Relaxed structures from a DFT study of Ta(NtBu)(NEt2)3 adsorbed on amorphous Al2O3 with 7.2 F per nm²

They can include metastable forms and reference structures, such as a clean host or a free molecule. Learned potentials proposed many of the starting structures, and made any amorphous part.

A slab (Al72C16F16H51N4O106Ta), relaxed in r2SCAN+rVV10 with the first 104 atoms held:
266
Lattice="14.9465 0 0 -0.4733 14.8365 0 0 0 35" pbc="T T F"
H 10.179 3.767 5
H 2.469 11.185 5
H 1.038 0.044 5.199
H 8.275 7.462 5.199
H 3.041 3.541 5.731
H 10.277 10.959 5.731
O 0.355 0.411 5.761
O 10.582 3.503 5.829
O 7.592 7.829 5.761
O 2.872 10.921 5.829
H 12.92 3.476 6.071
H 5.21 10.895 6.071
O 3.419 3.941 6.52
O 10.655 11.36 6.52
H 5.532 0.909 6.611
H 12.769 8.327 6.611
O 12.959 4.206 6.703
H 6.51 6.627 6.696
O 5.249 11.624 6.703
H 13.746 14.045 6.696
O 0.907 3.279 6.923
O 9.609 5.759 6.856
O 8.144 10.697 6.923
O 1.899 13.177 6.856
O 2.869 1.349 7.008
O 5.553 1.782 7.013
O 10.105 8.767 7.008
O 12.79 9.2 7.013
O 9.796 0.95 7.106
Al 0.861 1.464 7.097
Al 9.611 2.621 7.104
O 7.967 3.343 7.13
Al 11.228 4.802 7.081
O 2.086 8.368 7.106
Al 8.097 8.883 7.097
Al 1.901 10.039 7.104
O 0.257 10.761 7.13
Al 3.518 12.22 7.081
O 6.423 5.827 7.281
O 13.659 13.245 7.281
Al 8.091 5.105 7.485
Al 0.382 12.523 7.485
Al 4.02 2.601 7.626
O 11.853 6.381 7.639
Al 11.257 10.019 7.626
O 4.143 13.8 7.639
O 14.057 1.818 7.656
O 6.348 9.236 7.656
Al 2.06 4.405 7.78
Al 10.14 7.227 7.85
Al 9.296 11.824 7.78
Al 2.43 14.646 7.85
Al 14.329 3.701 7.858
Al 6.62 11.12 7.858
O 3.364 5.818 8.201
O 10.601 13.236 8.201
Al 6.812 2.434 8.336
O 10.482 3.667 8.326
Al 14.049 9.853 8.336
O 2.772 11.086 8.326
Al 10.332 0.011 8.432
O 1.192 0.202 8.424
Al 2.622 7.429 8.432
O 8.428 7.62 8.424
O 5.396 3.583 8.509
O 0.506 5.039 8.528
Al 5.085 5.312 8.5
O 12.633 11.001 8.509
O 7.743 12.458 8.528
Al 12.322 12.73 8.5
O 2.82 3.28 8.972
O 10.057 10.698 8.972
Al 12.64 7.015 9.114
Al 4.93 14.433 9.114
O 6.635 0.832 9.174
Al 13.199 1.683 9.16
O 8.344 5.219 9.245
O 13.872 8.251 9.174
Al 5.489 9.102 9.16
O 0.634 12.637 9.245
O 11.574 0.961 9.329
O 3.864 8.38 9.329
O 13.266 3.426 9.36
O 5.556 10.844 9.36
O 3.74 0.205 9.503
O 10.977 7.623 9.503
O 8.234 2.634 9.619
O 0.524 10.053 9.619
Al 7.493 6.851 9.739
O 1.411 7.275 9.674
Al -0.216 14.27 9.739
O 8.648 14.694 9.674
Al 9.451 3.925 9.782
Al 1.741 11.344 9.782
O 5.783 6.028 9.955
O 13.02 13.446 9.955
O 13.334 5.786 10.122
O 5.624 13.205 10.122
Al 0.323 5.853 10.183
Al 7.559 13.271 10.183
O 14.385 0.993 10.252
O 6.675 8.411 10.252
Al 7.978 1.094 10.604
Al 0.268 8.512 10.604
Al 2.636 3.579 10.675
Al 12.537 4.336 10.681
Al 9.819 10.936 10.681
Al 4.838 11.763 10.697
O 3.116 11.908 10.806
O 10.758 4.367 10.879
Al 2.869 0.334 11.04
Al 11.059 0.906 11.049
Al 10.097 7.69 11.036
Al 3.312 8.344 11.033
O 1.11 4.455 11.207
O 8.512 6.897 11.237
O 8.287 11.835 11.196
O 0.839 14.321 11.209
O 9.565 1.697 11.515
O 2.669 2.029 11.517
O 1.823 9.095 11.528
O 9.887 9.37 11.482
O 3.975 4.26 11.648
O -0.044 7.121 11.649
F 0.969 11.696 11.636
O 7.221 14.535 11.645
O 12.398 1.895 11.703
Al 5.168 5.689 11.69
O 4.6 9.429 11.672
O 11.097 11.633 11.695
Al 12.335 13.033 11.682
Al 14.07 1.118 11.942
Al 6.236 8.663 11.908
O 3.696 6.893 11.987
O 10.946 14.276 12.001
O 11.121 6.741 12.105
O 3.435 14.27 12.129
O 6.625 4.749 12.344
O 13.644 11.972 12.326
O 5.293 1.896 12.389
O 12.451 9.217 12.391
Al 0.077 13.15 12.415
O 12.702 4.505 12.495
O 4.956 11.989 12.517
O 13.56 14.322 12.541
O 6.184 7.078 12.592
Al 10.846 4.948 12.684
Al 2.973 12.512 12.654
Al 7.765 6.208 12.758
O 14.456 2.53 12.907
Al 3.709 2.812 12.931
Al 0.713 3.858 12.943
F 9.075 4.938 12.852
Al 7.873 11.278 12.93
O 6.637 9.989 12.958
Al 10.858 10.144 12.97
Al 6.349 3.165 13.051
Al 13.476 10.445 13.116
Al 9.415 2.15 13.245
Al 1.627 9.618 13.215
Al 4.785 0.395 13.345
Al 12.544 2.773 13.322
Al 11.965 7.735 13.323
Al 4.714 10.315 13.343
Al 0.174 7.061 13.39
Al 7.457 14.488 13.38
O 7.753 2.33 13.485
O 10.785 3.19 13.469
O 2.933 10.764 13.453
O -0.027 9.697 13.588
O 1.376 13.08 13.604
Al 3.411 7.222 13.719
O 9.206 10.472 13.694
Al 10.662 14.571 13.738
O 2.155 3.33 13.793
O 0.05 5.277 13.763
O 7.307 12.718 13.768
O 9.51 0.406 13.867
O 1.761 7.829 13.861
O 13.454 7.126 14.046
O 5.823 14.624 14.042
F 4.989 3.644 14.083
Al 13.169 5.346 14.142
O 8.63 7.094 14.11
F 12.115 10.92 14.145
Al 5.482 12.828 14.099
F 12.201 1.088 14.176
O 3.588 1.383 14.15
F 4.356 8.669 14.155
O 10.775 8.676 14.171
O 11.329 5.713 14.343
O 3.766 13.302 14.419
Al 9.075 8.836 14.597
F 10.887 13.228 14.645
F 3.893 5.992 14.686
F 13.055 3.682 14.816
F 5.291 11.2 14.848
Al 2.233 1.991 15.098
Al 2.166 13.368 15.141
Al 9.775 6.112 15.181
H 14.186 13.994 15.163
F 0.511 1.914 15.395
F 8.986 4.703 15.582
H 12.774 13.118 15.745
F 2.167 0.094 15.759
F 8.117 9.237 15.878
H 14.356 12.357 15.862
C 13.826 13.311 15.937
H 5.191 2.143 16.086
H 3.418 4.447 16.246
H 14.197 5.169 16.153
H 1.673 4.473 16.291
F 10.081 7.184 16.417
F 1.919 12.344 16.415
H 11.881 3.799 16.809
C 2.557 4.126 16.835
N 2.498 2.628 16.86
H 11.673 14.61 16.899
H 13.178 6.407 16.989
H 12.287 1.515 17.102
C 5.029 2.461 17.116
C 13.943 5.636 17.11
H 5.197 3.537 17.164
C 14.06 13.924 17.315
N 14.054 0.461 17.444
H -0.081 6.115 17.447
C 12.599 0.557 17.522
H 0.186 13.887 17.526
H 3.561 0.972 17.572
C 3.648 2.06 17.614
Ta 0.405 1.956 17.675
H 5.786 1.982 17.74
C 12.024 4.171 17.823
N 14.337 3.382 17.921
H 11.386 5.048 17.963
C 13.49 4.538 18.087
H 2.565 5.873 18.072
H 13.591 13.286 18.079
C 2.604 4.789 18.201
H 11.7 3.397 18.52
H 3.541 2.332 18.668
H 3.528 4.562 18.735
H 1.464 14.737 18.704
H 1.76 4.485 18.822
C 12.079 0.432 18.949
H 10.989 0.507 18.977
H 11.885 14.309 19.391
N 1.113 1.647 19.5
C 13.604 5.085 19.515
H 12.5 1.227 19.569
H 12.983 5.976 19.623
C 1.761 0.353 19.69
H 14.636 5.355 19.747
H 2.765 0.483 20.114
H 13.265 4.339 20.235
H 14.408 14.141 20.174
H 0.423 3.334 20.458
H 0.939 13.218 20.503
C 0.487 14.21 20.541
C 0.896 2.394 20.732
H 2.906 3.188 20.91
H 0.179 1.862 21.375
C 2.165 2.676 21.528
H 0.455 14.523 21.585
H 2.62 1.766 21.921
H 1.932 3.318 22.38

A slab (Al72C16F16H51N4O106Ta), relaxed in r2SCAN+rVV10 with the first 104 atoms held:
266
Lattice="14.9465 0 0 -0.4733 14.8365 0 0 0 35" pbc="T T F"
H 10.179 3.767 5
H 2.469 11.185 5
H 1.038 0.044 5.199
H 8.275 7.462 5.199
H 3.041 3.541 5.731
H 10.277 10.959 5.731
O 0.355 0.411 5.761
O 10.582 3.503 5.829
O 7.592 7.829 5.761
O 2.872 10.921 5.829
H 12.92 3.476 6.071
H 5.21 10.895 6.071
O 3.419 3.941 6.52
O 10.655 11.36 6.52
H 5.532 0.909 6.611
H 12.769 8.327 6.611
O 12.959 4.206 6.703
H 6.51 6.627 6.696
O 5.249 11.624 6.703
H 13.746 14.045 6.696
O 0.907 3.279 6.923
O 9.609 5.759 6.856
O 8.144 10.697 6.923
O 1.899 13.177 6.856
O 2.869 1.349 7.008
O 5.553 1.782 7.013
O 10.105 8.767 7.008
O 12.79 9.2 7.013
O 9.796 0.95 7.106
Al 0.861 1.464 7.097
Al 9.611 2.621 7.104
O 7.967 3.343 7.13
Al 11.228 4.802 7.081
O 2.086 8.368 7.106
Al 8.097 8.883 7.097
Al 1.901 10.039 7.104
O 0.257 10.761 7.13
Al 3.518 12.22 7.081
O 6.423 5.827 7.281
O 13.659 13.245 7.281
Al 8.091 5.105 7.485
Al 0.382 12.523 7.485
Al 4.02 2.601 7.626
O 11.853 6.381 7.639
Al 11.257 10.019 7.626
O 4.143 13.8 7.639
O 14.057 1.818 7.656
O 6.348 9.236 7.656
Al 2.06 4.405 7.78
Al 10.14 7.227 7.85
Al 9.296 11.824 7.78
Al 2.43 14.646 7.85
Al 14.329 3.701 7.858
Al 6.62 11.12 7.858
O 3.364 5.818 8.201
O 10.601 13.236 8.201
Al 6.812 2.434 8.336
O 10.482 3.667 8.326
Al 14.049 9.853 8.336
O 2.772 11.086 8.326
Al 10.332 0.011 8.432
O 1.192 0.202 8.424
Al 2.622 7.429 8.432
O 8.428 7.62 8.424
O 5.396 3.583 8.509
O 0.506 5.039 8.528
Al 5.085 5.312 8.5
O 12.633 11.001 8.509
O 7.743 12.458 8.528
Al 12.322 12.73 8.5
O 2.82 3.28 8.972
O 10.057 10.698 8.972
Al 12.64 7.015 9.114
Al 4.93 14.433 9.114
O 6.635 0.832 9.174
Al 13.199 1.683 9.16
O 8.344 5.219 9.245
O 13.872 8.251 9.174
Al 5.489 9.102 9.16
O 0.634 12.637 9.245
O 11.574 0.961 9.329
O 3.864 8.38 9.329
O 13.266 3.426 9.36
O 5.556 10.844 9.36
O 3.74 0.205 9.503
O 10.977 7.623 9.503
O 8.234 2.634 9.619
O 0.524 10.053 9.619
Al 7.493 6.851 9.739
O 1.411 7.275 9.674
Al -0.216 14.27 9.739
O 8.648 14.694 9.674
Al 9.451 3.925 9.782
Al 1.741 11.344 9.782
O 5.783 6.028 9.955
O 13.02 13.446 9.955
O 13.334 5.786 10.122
O 5.624 13.205 10.122
Al 0.323 5.853 10.183
Al 7.559 13.271 10.183
O 14.385 0.993 10.252
O 6.675 8.411 10.252
Al 7.978 1.094 10.604
Al 0.268 8.512 10.604
Al 2.64 3.579 10.674
Al 12.533 4.335 10.681
Al 9.817 10.943 10.679
Al 4.84 11.761 10.699
O 3.117 11.912 10.807
O 10.752 4.365 10.886
Al 2.875 0.332 11.043
Al 11.057 0.913 11.05
Al 10.095 7.695 11.036
Al 3.314 8.341 11.033
O 1.115 4.457 11.207
O 8.516 6.89 11.232
O 8.29 11.838 11.205
O 0.844 14.324 11.207
O 9.559 1.696 11.525
O 2.687 2.03 11.517
O 1.825 9.093 11.524
O 9.883 9.377 11.476
O 3.979 4.264 11.648
O -0.043 7.119 11.647
F 0.972 11.697 11.637
O 7.222 14.537 11.649
O 12.395 1.911 11.697
Al 5.171 5.693 11.688
O 4.6 9.426 11.671
O 11.099 11.64 11.692
Al 12.335 13.038 11.681
Al 14.068 1.127 11.941
Al 6.239 8.665 11.908
O 3.694 6.89 11.988
O 10.951 14.285 12
O 11.124 6.739 12.099
O 3.443 14.275 12.139
O 6.634 4.754 12.338
O 12.468 9.227 12.341
O 13.649 11.983 12.319
O 5.328 1.913 12.375
Al 0.081 13.159 12.412
O 12.695 4.517 12.499
O 4.955 11.987 12.517
O 13.564 14.332 12.545
O 6.179 7.078 12.586
Al 10.842 4.953 12.691
Al 7.763 6.218 12.75
Al 2.983 12.509 12.662
O 14.451 2.548 12.895
Al 3.725 2.828 12.927
Al 0.718 3.865 12.943
F 9.075 4.945 12.896
O 6.637 9.995 12.947
Al 10.857 10.148 12.962
Al 7.891 11.258 12.951
Al 6.371 3.178 13.062
Al 13.485 10.446 13.086
Al 1.63 9.616 13.21
Al 4.818 0.42 13.318
Al 9.421 2.142 13.258
Al 12.547 2.785 13.324
Al 11.992 7.757 13.277
Al 4.721 10.31 13.342
Al 0.18 7.068 13.388
Al 7.467 14.462 13.382
O 7.772 2.363 13.54
O 10.785 3.194 13.477
O 2.936 10.758 13.453
O -0.027 9.685 13.569
O 1.371 13.084 13.607
Al 3.414 7.219 13.721
O 9.231 10.474 13.721
Al 10.684 14.575 13.74
O 2.158 3.326 13.79
O 0.053 5.284 13.765
O 7.311 12.704 13.777
O 9.52 0.389 13.871
O 1.766 7.831 13.861
O 13.456 7.135 14.033
O 5.826 14.612 14.035
O 3.622 1.399 14.135
F 5.003 3.65 14.086
Al 13.169 5.358 14.133
O 8.624 7.104 14.083
O 10.802 8.682 14.127
F 12.137 10.908 14.131
Al 5.483 12.814 14.102
F 12.21 1.11 14.161
F 4.361 8.662 14.155
O 11.328 5.723 14.36
O 3.766 13.254 14.433
F 3.876 5.981 14.688
Al 9.125 8.812 14.685
F 11.016 13.256 14.652
F 13.063 3.701 14.821
F 5.301 11.184 14.848
Al 2.244 1.966 15.073
Al 2.171 13.341 15.141
Al 9.777 6.173 15.156
F 0.51 1.793 15.286
H 13.293 14.21 15.4
F 2.251 0.091 15.742
F 9.052 4.814 15.767
F 8.002 9.307 15.8
H 5.077 2.002 16.186
H 14.176 5.323 16.19
F 9.941 7.485 16.223
H 3.384 4.405 16.288
H 1.64 4.484 16.294
F 1.785 12.346 16.403
H -0.209 14.152 16.383
C 13.646 14.19 16.443
H 13.517 12.045 16.527
H 11.773 0.029 16.688
N 2.39 2.603 16.848
H 11.854 4.052 16.798
H 12.01 1.754 16.936
C 2.499 4.098 16.851
N 13.743 0.592 17.121
H 12.084 12.849 17.149
C 13.172 12.903 17.107
C 4.893 2.33 17.211
C 14.022 5.727 17.197
H 13.33 6.572 17.168
C 12.304 0.767 17.302
H 5.105 3.398 17.262
Ta 0.231 1.926 17.514
H 0.055 6.086 17.517
H 3.342 0.911 17.638
C 3.478 1.994 17.662
C 12.023 4.348 17.833
H 5.608 1.821 17.86
N 14.284 3.41 17.86
H 11.444 5.253 18.036
C 13.511 4.602 18.11
H 2.487 5.811 18.139
H 13.571 12.814 18.118
C 2.537 4.725 18.233
H 0.802 14.416 18.338
H 11.648 3.553 18.479
H 3.34 2.287 18.704
C 11.863 0.618 18.752
H 1.692 4.392 18.84
H 3.46 4.492 18.765
H 10.792 0.812 18.856
H 11.596 14.448 19.122
N 0.846 1.381 19.311
H 12.407 1.327 19.381
C 0.834 14.831 19.358
C 13.666 5.04 19.571
H 1.894 14.784 19.644
H 14.713 5.232 19.811
H 13.099 5.956 19.751
H 0.304 12.888 20.132
H 13.897 14.031 20.053
H 13.288 4.264 20.238
C 0.014 13.93 20.273
H 0.374 3.048 20.423
C 0.741 2.039 20.604
H 2.812 2.653 20.831
H -0.02 1.539 21.221
H 0.172 14.181 21.323
C 2.048 2.107 21.387
H 2.44 1.115 21.619
H 1.885 2.624 22.334

A slab (Al72C16F16H51N4O106Ta), relaxed in r2SCAN+rVV10 with the first 104 atoms held:
266
Lattice="14.9465 0 0 -0.4733 14.8365 0 0 0 35" pbc="T T F"
H 10.179 3.767 5
H 2.469 11.185 5
H 1.038 0.044 5.199
H 8.275 7.462 5.199
H 3.041 3.541 5.731
H 10.277 10.959 5.731
O 0.355 0.411 5.761
O 10.582 3.503 5.829
O 7.592 7.829 5.761
O 2.872 10.921 5.829
H 12.92 3.476 6.071
H 5.21 10.895 6.071
O 3.419 3.941 6.52
O 10.655 11.36 6.52
H 5.532 0.909 6.611
H 12.769 8.327 6.611
O 12.959 4.206 6.703
H 6.51 6.627 6.696
O 5.249 11.624 6.703
H 13.746 14.045 6.696
O 0.907 3.279 6.923
O 9.609 5.759 6.856
O 8.144 10.697 6.923
O 1.899 13.177 6.856
O 2.869 1.349 7.008
O 5.553 1.782 7.013
O 10.105 8.767 7.008
O 12.79 9.2 7.013
O 9.796 0.95 7.106
Al 0.861 1.464 7.097
Al 9.611 2.621 7.104
O 7.967 3.343 7.13
Al 11.228 4.802 7.081
O 2.086 8.368 7.106
Al 8.097 8.883 7.097
Al 1.901 10.039 7.104
O 0.257 10.761 7.13
Al 3.518 12.22 7.081
O 6.423 5.827 7.281
O 13.659 13.245 7.281
Al 8.091 5.105 7.485
Al 0.382 12.523 7.485
Al 4.02 2.601 7.626
O 11.853 6.381 7.639
Al 11.257 10.019 7.626
O 4.143 13.8 7.639
O 14.057 1.818 7.656
O 6.348 9.236 7.656
Al 2.06 4.405 7.78
Al 10.14 7.227 7.85
Al 9.296 11.824 7.78
Al 2.43 14.646 7.85
Al 14.329 3.701 7.858
Al 6.62 11.12 7.858
O 3.364 5.818 8.201
O 10.601 13.236 8.201
Al 6.812 2.434 8.336
O 10.482 3.667 8.326
Al 14.049 9.853 8.336
O 2.772 11.086 8.326
Al 10.332 0.011 8.432
O 1.192 0.202 8.424
Al 2.622 7.429 8.432
O 8.428 7.62 8.424
O 5.396 3.583 8.509
O 0.506 5.039 8.528
Al 5.085 5.312 8.5
O 12.633 11.001 8.509
O 7.743 12.458 8.528
Al 12.322 12.73 8.5
O 2.82 3.28 8.972
O 10.057 10.698 8.972
Al 12.64 7.015 9.114
Al 4.93 14.433 9.114
O 6.635 0.832 9.174
Al 13.199 1.683 9.16
O 8.344 5.219 9.245
O 13.872 8.251 9.174
Al 5.489 9.102 9.16
O 0.634 12.637 9.245
O 11.574 0.961 9.329
O 3.864 8.38 9.329
O 13.266 3.426 9.36
O 5.556 10.844 9.36
O 3.74 0.205 9.503
O 10.977 7.623 9.503
O 8.234 2.634 9.619
O 0.524 10.053 9.619
Al 7.493 6.851 9.739
O 1.411 7.275 9.674
Al -0.216 14.27 9.739
O 8.648 14.694 9.674
Al 9.451 3.925 9.782
Al 1.741 11.344 9.782
O 5.783 6.028 9.955
O 13.02 13.446 9.955
O 13.334 5.786 10.122
O 5.624 13.205 10.122
Al 0.323 5.853 10.183
Al 7.559 13.271 10.183
O 14.385 0.993 10.252
O 6.675 8.411 10.252
Al 7.978 1.094 10.604
Al 0.268 8.512 10.604
Al 2.647 3.558 10.685
Al 12.519 4.332 10.684
Al 9.863 10.994 10.686
Al 4.82 11.749 10.692
O 10.738 4.409 10.889
O 3.044 11.842 10.851
Al 2.883 0.301 11.047
Al 11.032 0.937 11.048
Al 10.111 7.734 11.041
Al 3.327 8.351 11.044
O 1.093 4.439 11.197
O 8.533 6.923 11.226
O 8.326 11.877 11.223
O 0.808 14.383 11.231
O 9.532 1.713 11.536
O 2.761 1.998 11.487
O 1.827 9.121 11.524
O 9.976 9.425 11.467
O -0.035 7.118 11.649
O 7.206 14.537 11.648
O 12.352 2.001 11.67
O 3.967 4.27 11.666
Al 5.172 5.694 11.687
O 4.637 9.401 11.657
O 11.202 11.698 11.66
Al 12.425 13.104 11.693
Al 13.99 1.23 11.91
Al 6.265 8.661 11.906
O 3.694 6.886 11.985
O 10.942 14.319 11.992
O 11.175 6.808 12.106
O 3.469 14.241 12.128
O 6.647 4.773 12.329
O 12.601 9.361 12.302
O 13.899 12.178 12.334
O 5.37 1.941 12.358
O 12.68 4.539 12.506
O 4.984 11.928 12.474
O 6.183 7.079 12.588
O 13.441 14.49 12.606
Al 10.835 5.001 12.698
Al 7.775 6.258 12.747
F 1.426 12.442 12.736
Al 3.214 12.432 12.698
Al 0.099 13.653 12.766
Al 3.743 2.826 12.949
Al 0.664 3.887 12.925
F 9.076 5.008 12.926
Al 10.956 10.252 12.933
O 14.398 2.559 12.972
O 6.692 9.967 12.96
Al 7.882 11.294 12.98
Al 6.38 3.214 13.082
Al 13.625 10.607 13.056
Al 4.852 0.442 13.24
Al 12.092 7.886 13.199
Al 9.387 2.14 13.279
Al 1.7 9.575 13.258
Al 4.801 10.299 13.33
Al 12.488 2.821 13.371
Al 0.201 7.076 13.39
Al 7.399 14.377 13.381
O 10.74 3.225 13.477
O 0.035 9.71 13.535
O 3.032 10.655 13.465
O 7.774 2.451 13.634
O 2.053 3.14 13.648
Al 3.448 7.19 13.73
O 9.308 10.564 13.667
Al 10.636 14.584 13.729
O 0.04 5.3 13.771
O 9.455 0.368 13.853
O 1.794 7.808 13.869
O 7.264 12.675 13.873
O 8.666 7.208 14.033
O 13.471 7.17 14.028
O 1.004 14.647 14.043
O 5.761 14.591 14.036
F 4.986 3.663 14.079
Al 13.143 5.4 14.11
F 4.436 8.593 14.148
O 10.906 8.789 14.078
F 12.243 11.054 14.066
F 12.12 1.156 14.174
O 3.68 1.368 14.155
O 11.314 5.74 14.371
O 3.573 13.116 14.424
Al 1.959 1.507 14.521
Al 9.218 8.905 14.629
F 3.817 5.909 14.679
Al 5.447 12.893 14.669
F 11.013 13.308 14.681
F 13.026 3.773 14.858
F 5.272 11.088 14.886
Al 9.789 6.278 15.135
F 0.813 12.301 15.122
Al 1.984 13.512 15.15
H 7.236 0.954 15.748
F 8.078 9.479 15.706
F 9.009 5.004 15.844
F 1.145 1.882 15.909
H 1.459 10.335 15.956
F 9.952 7.661 16.134
H 3.157 9.921 16.149
H 7.845 13.381 16.311
H 6.029 8.659 16.354
H 5.013 0.039 16.536
H 7.308 11.727 16.531
F 2.268 14.387 16.547
N 5.747 13.142 16.581
C 2.248 10.175 16.701
C 7.015 0.781 16.798
C 7.168 12.748 16.894
H 1.849 8.083 17.027
C 5.466 14.56 17.021
H 4.517 8.046 17.069
H 6.636 1.725 17.197
C 5.584 8.207 17.238
H -0.285 11.025 17.243
H -0.147 12.777 17.184
H 7.944 0.558 17.321
H 6.054 7.233 17.399
N 2.5 11.445 17.398
C 1.861 9.012 17.604
C 0.004 11.906 17.816
H 7.789 9.771 17.887
Ta 4.384 11.933 17.902
H 0.87 9.142 18.04
H 5.265 14.551 18.096
N 5.202 10.403 18.205
C 1.43 11.82 18.35
H 2.581 8.898 18.414
H 8.618 12.556 18.45
C 7.564 12.829 18.36
C 5.8 9.109 18.458
C 7.298 9.29 18.73
H 14.275 11.985 18.671
H 1.683 12.793 18.769
H 7.442 13.831 18.773
H 7.768 8.315 18.88
H 3.254 14.287 18.885
H 6.992 12.133 18.971
H 1.445 11.109 19.186
H 4.087 8.316 19.555
H 7.451 9.886 19.632
C 5.157 8.472 19.696
N 4.322 12.683 19.711
H 5.619 7.502 19.889
C 3.594 13.948 19.873
H 5.851 0.349 20.058
H 4.334 1.169 20.449
H 2.675 13.781 20.45
C 4.875 0.226 20.531
H 5.301 9.101 20.576
H 5.531 11.343 20.723
C 4.746 12.06 20.962
H 3.2 10.56 21.051
H 5.04 0.033 21.591
H 5.195 12.814 21.618
C 3.607 11.351 21.684
H 2.798 12.038 21.938
H 3.965 10.899 22.612

A slab (Al72F16H12O106), relaxed in r2SCAN+rVV10 with the first 104 atoms held:
206
Lattice="14.9465 0 0 -0.4733 14.8365 0 0 0 28" pbc="T T F"
H 10.179 3.767 5
H 2.469 11.185 5
H 1.038 0.044 5.199
H 8.275 7.462 5.199
H 3.041 3.541 5.731
H 10.277 10.959 5.731
O 0.355 0.411 5.761
O 10.582 3.503 5.829
O 7.592 7.829 5.761
O 2.872 10.921 5.829
H 12.92 3.476 6.071
H 5.21 10.895 6.071
O 3.419 3.941 6.52
O 10.655 11.36 6.52
H 5.532 0.909 6.611
H 12.769 8.327 6.611
O 12.959 4.206 6.703
H 6.51 6.627 6.696
O 5.249 11.624 6.703
H 13.746 14.045 6.696
O 0.907 3.279 6.923
O 9.609 5.759 6.856
O 8.144 10.697 6.923
O 1.899 13.177 6.856
O 2.869 1.349 7.008
O 5.553 1.782 7.013
O 10.105 8.767 7.008
O 12.79 9.2 7.013
O 9.796 0.95 7.106
Al 0.861 1.464 7.097
Al 9.611 2.621 7.104
O 7.967 3.343 7.13
Al 11.228 4.802 7.081
O 2.086 8.368 7.106
Al 8.097 8.883 7.097
Al 1.901 10.039 7.104
O 0.257 10.761 7.13
Al 3.518 12.22 7.081
O 6.423 5.827 7.281
O 13.659 13.245 7.281
Al 8.091 5.105 7.485
Al 0.382 12.523 7.485
Al 4.02 2.601 7.626
O 11.853 6.381 7.639
Al 11.257 10.019 7.626
O 4.143 13.8 7.639
O 14.057 1.818 7.656
O 6.348 9.236 7.656
Al 2.06 4.405 7.78
Al 10.14 7.227 7.85
Al 9.296 11.824 7.78
Al 2.43 14.646 7.85
Al 14.329 3.701 7.858
Al 6.62 11.12 7.858
O 3.364 5.818 8.201
O 10.601 13.236 8.201
Al 6.812 2.434 8.336
O 10.482 3.667 8.326
Al 14.049 9.853 8.336
O 2.772 11.086 8.326
Al 10.332 0.011 8.432
O 1.192 0.202 8.424
Al 2.622 7.429 8.432
O 8.428 7.62 8.424
O 5.396 3.583 8.509
O 0.506 5.039 8.528
Al 5.085 5.312 8.5
O 12.633 11.001 8.509
O 7.743 12.458 8.528
Al 12.322 12.73 8.5
O 2.82 3.28 8.972
O 10.057 10.698 8.972
Al 12.64 7.015 9.114
Al 4.93 14.433 9.114
O 6.635 0.832 9.174
Al 13.199 1.683 9.16
O 8.344 5.219 9.245
O 13.872 8.251 9.174
Al 5.489 9.102 9.16
O 0.634 12.637 9.245
O 11.574 0.961 9.329
O 3.864 8.38 9.329
O 13.266 3.426 9.36
O 5.556 10.844 9.36
O 3.74 0.205 9.503
O 10.977 7.623 9.503
O 8.234 2.634 9.619
O 0.524 10.053 9.619
Al 7.493 6.851 9.739
O 1.411 7.275 9.674
Al -0.216 14.27 9.739
O 8.648 14.694 9.674
Al 9.451 3.925 9.782
Al 1.741 11.344 9.782
O 5.783 6.028 9.955
O 13.02 13.446 9.955
O 13.334 5.786 10.122
O 5.624 13.205 10.122
Al 0.323 5.853 10.183
Al 7.559 13.271 10.183
O 14.385 0.993 10.252
O 6.675 8.411 10.252
Al 7.978 1.094 10.604
Al 0.268 8.512 10.604
Al 2.637 3.574 10.671
Al 12.532 4.337 10.677
Al 9.809 10.942 10.68
Al 4.837 11.76 10.706
O 3.113 11.933 10.815
O 10.756 4.354 10.887
Al 2.883 0.327 11.042
Al 10.1 7.696 11.036
Al 3.322 8.348 11.034
Al 11.067 0.915 11.056
O 1.101 4.431 11.209
O 8.523 6.892 11.223
O 8.284 11.839 11.21
O 0.852 14.325 11.2
O 9.565 1.695 11.529
O 2.728 2.027 11.521
O 1.831 9.093 11.515
O 9.874 9.375 11.473
O 3.972 4.279 11.634
O -0.037 7.111 11.645
F 0.941 11.665 11.589
O 12.412 1.908 11.715
Al 5.177 5.709 11.684
O 4.603 9.444 11.664
O 11.093 11.638 11.688
Al 12.33 13.028 11.682
O 7.227 14.536 11.653
Al 6.239 8.673 11.908
Al 14.072 1.114 11.95
O 3.703 6.899 11.986
O 10.961 14.288 12.006
O 11.133 6.726 12.085
O 3.461 14.311 12.156
O 5.394 1.946 12.312
O 6.658 4.769 12.294
O 12.459 9.207 12.326
O 13.64 11.964 12.308
Al 0.08 13.125 12.37
O 12.71 4.498 12.496
O 4.94 12.007 12.534
O 13.576 14.314 12.536
O 6.183 7.084 12.582
Al 10.841 4.947 12.689
Al 7.771 6.225 12.736
Al 3.008 12.515 12.683
Al 3.793 2.854 12.883
Al 0.706 3.861 12.941
F 9.079 4.941 12.885
O 14.468 2.499 12.983
Al 6.422 3.207 13.042
O 6.624 10.004 12.951
Al 10.85 10.137 12.96
Al 7.89 11.251 12.965
Al 13.478 10.424 13.07
Al 1.637 9.612 13.2
Al 4.905 0.464 13.271
Al 9.433 2.133 13.267
Al 11.986 7.743 13.276
Al 12.547 2.779 13.351
Al 0.185 7.087 13.39
Al 4.723 10.312 13.354
Al 7.492 14.43 13.384
O 10.794 3.193 13.483
O -0.033 9.642 13.525
O 2.939 10.752 13.453
O 1.376 13.037 13.55
O 7.797 2.387 13.563
Al 3.416 7.21 13.727
O 9.236 10.473 13.725
O 2.145 3.259 13.759
O 0.059 5.285 13.76
O 7.302 12.689 13.791
Al 10.705 14.567 13.752
O 9.535 0.375 13.869
O 1.774 7.837 13.855
F 5.035 3.708 14.021
O 13.459 7.13 14.037
O 5.854 14.614 14.032
Al 13.174 5.359 14.103
O 8.625 7.101 14.063
O 10.795 8.672 14.113
F 12.138 10.886 14.118
Al 5.462 12.833 14.131
F 12.217 1.113 14.19
O 3.822 1.477 14.191
F 4.371 8.652 14.152
O 11.331 5.738 14.347
O 3.731 13.306 14.447
F 3.818 5.924 14.652
Al 9.124 8.802 14.707
F 11.088 13.26 14.652
F 13.065 3.737 14.85
F 5.274 11.203 14.861
Al 2.42 2.03 15.032
Al 2.096 13.555 15.047
Al 9.774 6.188 15.144
F 1.786 0.356 15.181
F 7.926 9.313 15.735
F 9.076 4.827 15.766
F 9.885 7.546 16.177
F 2.226 2.608 16.549
F 1.717 12.879 16.491
